Relaxed structures: K5Sr2Sb3

In K5Sr2Sb3, every Sb atom was replaced by P, As or Bi. Each began in the structure of K5Sr2Sb3, and the atoms and the lattice relaxed within its symmetry.

K5Sr2Bi3 (I4/mmm), held on the lattice of K5Sr2Sb3, relaxed in PBE (GPAW):
{"group": "I4/mmm", "cell": {"a": 5.738, "c": 25.791}, "sites": [["Bi", "2a", 0, 0, 0], ["Bi", "4e", 0, 0, 0.3208], ["K", "2b", 0, 0, 0.5], ["K", "8g", 0, 0.5, 0.0927], ["Sr", "4d", 0, 0.5, 0.25]]}
